Relaxed structures from a DFT study of TiI adsorbed on Al-terminated γ-TiAl(110)

They can include metastable forms and reference structures, such as a clean host or a free molecule. Learned potentials proposed many of the starting structures, and made any amorphous part.

A slab (Al48ITi37, net moment 0.6 μB), relaxed in rev-vdW-DF2 with the first 48 atoms held:
86
Lattice="12.1905 0 0 -4.0635 11.2331 0 0 0 25" pbc="T T F"
Al 0 1.404 6
Al 4.064 1.404 6
Al 8.127 1.404 6
Al 0 4.212 6
Al 4.064 4.212 6
Al 8.127 4.212 6
Al 0 7.021 6
Al 4.064 7.021 6
Al 8.127 7.021 6
Al 0 9.829 6
Al 4.064 9.829 6
Al 8.127 9.829 6
Ti 2.032 0 7.404
Ti 6.095 0 7.404
Ti 10.159 0 7.404
Ti 2.032 2.808 7.404
Ti 6.095 2.808 7.404
Ti 10.159 2.808 7.404
Ti -2.032 5.617 7.404
Ti 2.032 5.617 7.404
Ti 6.095 5.617 7.404
Ti -2.032 8.425 7.404
Ti 2.032 8.425 7.404
Ti 6.095 8.425 7.404
Al 0 1.404 8.808
Al 4.064 1.404 8.808
Al 8.127 1.404 8.808
Al 0 4.212 8.808
Al 4.064 4.212 8.808
Al 8.127 4.212 8.808
Al 0 7.021 8.808
Al 4.064 7.021 8.808
Al 8.127 7.021 8.808
Al 0 9.829 8.808
Al 4.064 9.829 8.808
Al 8.127 9.829 8.808
Ti 2.032 0 10.212
Ti 6.095 0 10.212
Ti 10.159 0 10.212
Ti 2.032 2.808 10.212
Ti 6.095 2.808 10.212
Ti 10.159 2.808 10.212
Ti -2.032 5.617 10.212
Ti 2.032 5.617 10.212
Ti 6.095 5.617 10.212
Ti -2.032 8.425 10.212
Ti 2.032 8.425 10.212
Ti 6.095 8.425 10.212
Al 0.003 1.42 11.627
Al 4.072 1.409 11.641
Al 8.118 1.382 11.64
Al 0.004 4.215 11.635
Al 4.066 4.229 11.643
Al 8.123 4.201 11.632
Al -0.028 6.998 11.609
Al 8.139 7.003 11.614
Al 8.141 9.844 11.609
Al -0.023 9.859 11.621
Al 4.074 7.029 11.659
Al 4.073 9.819 11.661
Ti 2.015 0.031 13.029
Ti 2.041 2.843 13.05
Ti 10.146 2.801 13.039
Ti -2.025 5.605 13.041
Ti -2.055 8.423 12.992
Ti 1.896 8.412 13
Ti 6.234 8.425 13.028
Ti 6.132 11.222 13.032
Ti 6.105 2.795 13.051
Ti 6.118 5.634 13.053
Ti 2.009 5.658 13.097
Ti 2.026 11.182 13.121
Al 0.006 1.422 14.356
Al 4.047 1.42 14.367
Al 8.145 1.388 14.367
Al -0.018 4.205 14.359
Al 4.082 4.236 14.371
Al 8.135 4.207 14.364
Al 8.17 7.01 14.375
Al 4.135 7.068 14.39
Al 4.177 9.815 14.4
Al 8.166 9.844 14.368
Al -0.113 9.862 14.385
Al -0.113 7.01 14.456
Ti 2.03 8.493 15.5
I 0.512 7.273 17.373

A slab (Al48ITi37, net moment 0.7 μB), relaxed in rev-vdW-DF2 with the first 48 atoms held:
86
Lattice="12.1905 0 0 -4.0635 11.2331 0 0 0 25" pbc="T T F"
Al 0 1.404 6
Al 4.064 1.404 6
Al 8.127 1.404 6
Al 0 4.212 6
Al 4.064 4.212 6
Al 8.127 4.212 6
Al 0 7.021 6
Al 4.064 7.021 6
Al 8.127 7.021 6
Al 0 9.829 6
Al 4.064 9.829 6
Al 8.127 9.829 6
Ti 2.032 0 7.404
Ti 6.095 0 7.404
Ti 10.159 0 7.404
Ti 2.032 2.808 7.404
Ti 6.095 2.808 7.404
Ti 10.159 2.808 7.404
Ti -2.032 5.617 7.404
Ti 2.032 5.617 7.404
Ti 6.095 5.617 7.404
Ti -2.032 8.425 7.404
Ti 2.032 8.425 7.404
Ti 6.095 8.425 7.404
Al 0 1.404 8.808
Al 4.064 1.404 8.808
Al 8.127 1.404 8.808
Al 0 4.212 8.808
Al 4.064 4.212 8.808
Al 8.127 4.212 8.808
Al 0 7.021 8.808
Al 4.064 7.021 8.808
Al 8.127 7.021 8.808
Al 0 9.829 8.808
Al 4.064 9.829 8.808
Al 8.127 9.829 8.808
Ti 2.032 0 10.212
Ti 6.095 0 10.212
Ti 10.159 0 10.212
Ti 2.032 2.808 10.212
Ti 6.095 2.808 10.212
Ti 10.159 2.808 10.212
Ti -2.032 5.617 10.212
Ti 2.032 5.617 10.212
Ti 6.095 5.617 10.212
Ti -2.032 8.425 10.212
Ti 2.032 8.425 10.212
Ti 6.095 8.425 10.212
Al -0.006 1.39 11.641
Al 4.067 1.419 11.633
Al 8.129 1.4 11.641
Al -0.003 4.197 11.632
Al 4.07 4.224 11.641
Al 8.126 4.218 11.641
Al 0 7.004 11.614
Al 4.042 7.008 11.637
Al 8.149 7.011 11.64
Al 0.002 9.845 11.614
Al 4.041 9.841 11.636
Al 8.147 9.838 11.64
Ti 6.084 8.424 12.932
Ti 2.051 0.001 13.044
Ti 6.082 0.007 13.042
Ti 2.03 2.806 13.049
Ti 10.157 2.783 13.05
Ti -2.015 5.611 13.042
Ti 2.014 5.612 13.043
Ti -1.948 8.425 13.013
Ti 1.958 8.424 13.01
Ti 6.099 2.833 13.051
Ti 6.098 5.661 13.109
Ti 6.09 11.188 13.108
Al 0.011 1.39 14.373
Al 4.069 1.418 14.365
Al 8.109 1.4 14.375
Al -0.004 4.197 14.366
Al 4.051 4.223 14.372
Al 8.147 4.218 14.374
Al 0 7.007 14.37
Al 3.974 7.031 14.398
Al 8.217 7.034 14.399
Al 0.006 9.841 14.37
Al 3.972 9.817 14.399
Al 8.214 9.814 14.397
Ti 6.093 8.425 15.52
I 5.915 8.468 18.115

A slab (Al48ITi37, net moment 0.6 μB), relaxed in rev-vdW-DF2 with the first 48 atoms held:
86
Lattice="12.1905 0 0 -4.0635 11.2331 0 0 0 25" pbc="T T F"
Al 0 1.404 6
Al 4.064 1.404 6
Al 8.127 1.404 6
Al 0 4.212 6
Al 4.064 4.212 6
Al 8.127 4.212 6
Al 0 7.021 6
Al 4.064 7.021 6
Al 8.127 7.021 6
Al 0 9.829 6
Al 4.064 9.829 6
Al 8.127 9.829 6
Ti 2.032 0 7.404
Ti 6.095 0 7.404
Ti 10.159 0 7.404
Ti 2.032 2.808 7.404
Ti 6.095 2.808 7.404
Ti 10.159 2.808 7.404
Ti -2.032 5.617 7.404
Ti 2.032 5.617 7.404
Ti 6.095 5.617 7.404
Ti -2.032 8.425 7.404
Ti 2.032 8.425 7.404
Ti 6.095 8.425 7.404
Al 0 1.404 8.808
Al 4.064 1.404 8.808
Al 8.127 1.404 8.808
Al 0 4.212 8.808
Al 4.064 4.212 8.808
Al 8.127 4.212 8.808
Al 0 7.021 8.808
Al 4.064 7.021 8.808
Al 8.127 7.021 8.808
Al 0 9.829 8.808
Al 4.064 9.829 8.808
Al 8.127 9.829 8.808
Ti 2.032 0 10.212
Ti 6.095 0 10.212
Ti 10.159 0 10.212
Ti 2.032 2.808 10.212
Ti 6.095 2.808 10.212
Ti 10.159 2.808 10.212
Ti -2.032 5.617 10.212
Ti 2.032 5.617 10.212
Ti 6.095 5.617 10.212
Ti -2.032 8.425 10.212
Ti 2.032 8.425 10.212
Ti 6.095 8.425 10.212
Al 0.004 1.416 11.632
Al 4.061 1.389 11.643
Al 8.124 1.402 11.634
Al 0.009 4.235 11.641
Al 4.055 4.208 11.641
Al 8.124 4.196 11.627
Al 4.086 6.991 11.621
Al 8.113 7.006 11.609
Al 8.115 9.847 11.614
Al 4.091 9.852 11.609
Al -0.01 7.031 11.661
Al -0.01 9.82 11.658
Ti 10.151 0.012 13.041
Ti 6.086 2.774 13.05
Ti 10.171 2.816 13.039
Ti 6.112 5.586 13.029
Ti 10.122 5.628 13.033
Ti -2.17 8.425 13.028
Ti 2.167 8.438 12.999
Ti 6.119 8.427 12.992
Ti 2.022 2.822 13.051
Ti 2.037 5.669 13.121
Ti -2.054 11.216 13.054
Ti 2.054 11.193 13.096
Al -0.008 1.41 14.364
Al 4.045 1.381 14.371
Al 8.145 1.412 14.359
Al -0.018 4.229 14.368
Al 4.08 4.197 14.367
Al 8.121 4.195 14.356
Al -0.113 7.035 14.4
Al 4.177 6.989 14.385
Al 8.088 7.006 14.368
Al -0.071 9.783 14.39
Al 8.084 9.841 14.375
Al 4.176 9.839 14.456
Ti 2.033 8.356 15.501
I 3.548 9.581 17.374
